Relaxed crystal structures

Ge4Sb2Te7 (R-3m), relaxed in r2SCAN+D4:
{"group": "R-3m", "cell": {"a": 4.233, "c": 72.581}, "sites": [["Ge", "6c", 0, 0, 0.0707], ["Ge", "6c", 0, 0, 0.3098], ["Sb", "6c", 0, 0, 0.455], ["Te", "3a", 0, 0, 0], ["Te", "6c", 0, 0, 0.1452], ["Te", "6c", 0, 0, 0.2397], ["Te", "6c", 0, 0, 0.3803]]}

HfGeTe4 (Cmc21), relaxed in r2SCAN+D4:
{"group": "Cmc2_1", "cell": {"a": 4.003, "b": 16.337, "c": 11.049}, "sites": [["Hf", "4a", 0, 0.154, 0], ["Ge", "4a", 0, 0.2714, 0.1895], ["Te", "4a", 0, 0.1222, 0.7274], ["Te", "4a", 0, 0.2238, 0.4236], ["Te", "4a", 0, 0.3975, 0.6862], ["Te", "4a", 0, 0.4781, 0.4692]]}

Ge3As2Te6 (R-3m), relaxed in r2SCAN+D4:
{"group": "R-3m", "cell": {"a": 4.132, "c": 60.767}, "sites": [["Ge", "3a", 0, 0, 0], ["Ge", "6c", 0, 0, 0.2756], ["As", "6c", 0, 0, 0.4494], ["Te", "6c", 0, 0, 0.0856], ["Te", "6c", 0, 0, 0.1921], ["Te", "6c", 0, 0, 0.3619]]}

GeSiTe3 (P-31m), relaxed in r2SCAN+D4:
{"group": "P-31m", "cell": {"a": 6.882, "c": 7.135}, "sites": [["Ge", "2c", "1/3", "2/3", 0], ["Si", "2e", 0, 0, 0.1618], ["Te", "6k", 0.3488, 0, 0.2633]]}

Ge5As2Te8 (P-3m1), relaxed in r2SCAN+D4:
{"group": "P-3m1", "cell": {"a": 4.151, "c": 27.083}, "sites": [["Ge", "1a", 0, 0, 0], ["Ge", "2d", "1/3", "2/3", 0.1283], ["Ge", "2d", "1/3", "2/3", 0.7429], ["As", "2c", 0, 0, 0.3876], ["Te", "2c", 0, 0, 0.1918], ["Te", "2d", "1/3", "2/3", 0.3194], ["Te", "2d", "1/3", "2/3", 0.5562], ["Te", "2d", "1/3", "2/3", 0.9361]]}

Ge4As2Te7 (R-3m), relaxed in r2SCAN+D4:
{"group": "R-3m", "cell": {"a": 4.142, "c": 71.306}, "sites": [["Ge", "6c", 0, 0, 0.0735], ["Ge", "6c", 0, 0, 0.3089], ["As", "6c", 0, 0, 0.4565], ["Te", "3a", 0, 0, 0], ["Te", "6c", 0, 0, 0.1445], ["Te", "6c", 0, 0, 0.2361], ["Te", "6c", 0, 0, 0.382]]}

Ge2As2Te5 (P-3m1), relaxed in r2SCAN+D4:
{"group": "P-3m1", "cell": {"a": 4.118, "c": 16.804}, "sites": [["Ge", "2d", "1/3", "2/3", 0.105], ["As", "2c", 0, 0, 0.3172], ["Te", "1a", 0, 0, 0], ["Te", "2d", "1/3", "2/3", 0.4087], ["Te", "2d", "1/3", "2/3", 0.7932]]}

Bi2Ge2Te5 (P-3m1), relaxed in r2SCAN+D4:
{"group": "P-3m1", "cell": {"a": 4.309, "c": 17.516}, "sites": [["Bi", "2c", 0, 0, 0.3113], ["Ge", "2d", "1/3", "2/3", 0.0963], ["Te", "1a", 0, 0, 0], ["Te", "2d", "1/3", "2/3", 0.4114], ["Te", "2d", "1/3", "2/3", 0.8094]]}

GeSb2Te4 (R3m), relaxed in r2SCAN+D4:
{"group": "R3m", "cell": {"a": 4.247, "c": 42.355}, "sites": [["Ge", "3a", 0, 0, 0], ["Sb", "3a", 0, 0, 0.1454], ["Sb", "3a", 0, 0, 0.5732], ["Te", "3a", 0, 0, 0.2807], ["Te", "3a", 0, 0, 0.4386], ["Te", "3a", 0, 0, 0.6996], ["Te", "3a", 0, 0, 0.86]]}

GeSb2Te4 (R-3m), relaxed in r2SCAN+D4:
{"group": "R-3m", "cell": {"a": 4.263, "c": 41.591}, "sites": [["Ge", "3a", 0, 0, 0], ["Sb", "6c", 0, 0, 0.422], ["Te", "6c", 0, 0, 0.1295], ["Te", "6c", 0, 0, 0.293]]}
